Relaxed structures: Ge/In0.0625Al0.9375As0.875P0.125 on GaAs(110)

Each layer is strained to the substrate's lattice, and an alloy is one quasirandom cell.

Bulk In0.0625Al0.9375As0.875P0.125, strained in its (110) plane (15 Al, 14 As, 1 In and 2 P atoms), relaxed in r2SCAN+rVV10:
32
Lattice="7.9917 0 0 0 11.302 0 0 0 8.0257" pbc="T T T"
Al 0.012 0.018 0.947
P 6.001 4.308 0.895
As 1.992 4.228 0.994
Al 4.025 5.629 0.978
Al 7.965 5.638 0.985
As 1.989 9.878 0.987
As 6.003 9.899 0.997
Al 3.983 11.283 0.985
As 0.086 1.333 3.008
As 3.907 1.336 3.007
Al 1.994 2.828 3.007
In 5.995 2.864 2.971
As 4.003 7.049 2.998
As 7.985 7.05 2.998
Al 1.992 8.474 3.002
Al 6.001 8.487 3.009
As 1.991 4.224 5.024
Al 0.015 5.675 5.027
Al 3.981 5.665 5.033
As 1.989 9.877 5.033
As 6.003 9.899 5.023
Al 3.989 11.29 5.039
Al 0.006 0.025 5.078
As 6 4.307 5.123
As 4.005 1.427 7.031
P 7.984 1.423 7.032
Al 1.956 2.791 7.026
As 0.005 7.074 7.029
As 3.992 7.074 7.029
Al 1.998 8.47 7.029
Al 5.994 8.482 7.022
Al 6.037 2.829 7.064

A superlattice of the two layers (30 Al, 28 As, 64 Ge, 2 In and 4 P atoms), relaxed in r2SCAN:
128
Lattice="7.9917 0 0 0 11.302 0 0 0 32.0388" pbc="T T T"
Ge 1.987 4.243 0.946
Ge 5.998 9.929 0.946
Ge 3.998 0.03 1.045
Ge 7.99 0.059 0.994
Ge 6.004 4.241 0.969
Ge 3.996 5.646 1.033
Ge 1.994 9.938 0.957
Ge 0 5.665 1.051
Ge -0.001 1.521 2.972
Ge 3.997 1.518 2.992
Ge 1.998 2.931 3.003
Ge 5.994 2.931 3.02
Ge 0.001 7.166 2.987
Ge 3.995 7.162 2.969
Ge 1.995 8.585 2.993
Ge 5.997 8.583 2.988
Ge 0 0.088 4.968
Ge 3.996 0.09 4.984
Ge 1.999 4.333 5.002
Ge 5.993 4.336 5.011
Ge 0.001 5.747 4.986
Ge 3.995 5.751 4.979
Ge 1.999 9.977 5
Ge 5.992 9.977 4.997
Ge 0 1.504 6.974
Ge 3.996 1.505 6.985
Ge 1.998 2.919 6.999
Ge 5.994 2.92 7.003
Ge 0.001 7.157 6.986
Ge 3.995 7.158 6.982
Ge 1.998 8.57 7
Ge 5.994 8.57 6.999
Ge 0 0.095 8.98
Ge 3.996 0.094 8.984
Ge 1.998 4.331 9
Ge 5.994 4.333 9
Ge 0.001 5.747 8.984
Ge 3.995 5.747 8.982
Ge 1.998 9.984 8.998
Ge 5.994 9.983 8.998
Ge 0 1.505 10.981
Ge 3.996 1.505 10.981
Ge 1.998 2.918 11.001
Ge 5.994 2.916 10.994
Ge 0.002 7.161 10.979
Ge 3.994 7.161 10.979
Ge 1.998 8.58 11.003
Ge 5.994 8.574 11.002
Ge 4.001 0.118 12.992
Ge 7.986 0.118 12.995
Ge 1.998 4.341 12.998
Ge 5.994 4.342 12.983
Ge 3.997 5.755 12.974
Ge 7.99 5.754 12.973
Ge 1.998 10.008 13.002
Ge 5.993 9.999 13.001
Ge 1.999 2.853 14.95
Ge 1.998 8.487 14.922
Ge 5.994 8.498 14.939
Ge 4.003 1.454 15.041
Ge 7.985 1.455 15.048
Ge 5.993 2.889 14.955
Ge 0 7.089 15.013
Ge 3.995 7.089 15.016
P 5.992 4.266 16.887
As 1.999 4.191 17.021
Al 4.026 5.603 16.975
Al 7.962 5.599 16.968
As 1.998 9.798 16.997
As 5.993 9.825 17.02
Al 0.013 11.235 16.992
Al 3.983 11.233 16.979
In 5.995 2.777 18.945
As 0.087 1.247 19.044
As 3.908 1.248 19.022
Al 1.996 2.733 19.005
As 4.004 6.96 19.031
As 7.984 6.96 19.016
Al 1.995 8.371 19.005
Al 5.997 8.386 19.018
As 1.991 4.138 21.016
Al 0.014 5.585 21.034
Al 3.982 5.572 21.047
As 1.988 9.794 21.022
As 6.004 9.819 21.016
Al 3.989 11.205 21.047
As 6.001 4.215 21.106
Al 0.007 11.243 21.1
As 4.005 1.343 23.032
P 7.984 1.341 23.041
Al 1.956 2.705 23.015
As 0.004 6.99 23.027
As 3.992 6.99 23.03
Al 1.998 8.385 23.014
Al 5.994 8.397 23.009
Al 6.037 2.743 23.051
P 6.001 4.225 24.901
As 1.992 4.145 24.999
Al 4.025 5.542 24.997
Al 7.964 5.551 25.002
As 1.989 9.793 24.993
As 6.002 9.816 25.002
Al 0.012 11.234 24.97
Al 3.983 11.198 25.005
As 0.087 1.251 27.025
As 3.907 1.254 27.024
Al 1.994 2.742 27.004
In 5.995 2.783 26.976
As 4.005 6.961 27.015
As 7.983 6.961 27.015
Al 1.992 8.377 26.995
Al 6 8.396 27.003
As 1.992 4.139 29.009
Al 0.017 5.583 29.043
Al 3.979 5.572 29.048
As 1.988 9.772 29.012
As 6.003 9.806 29.003
Al 3.983 11.181 29.039
As 6 4.222 29.13
Al 0.012 11.22 29.078
P 0.003 1.339 31.008
As 3.994 1.356 31.006
Al 1.947 2.738 31.028
As 0.007 7.019 31.032
As 3.989 7.017 31.027
Al 5.993 8.435 31.032
Al 6.045 2.73 31.061
Al 1.999 8.438 31.055
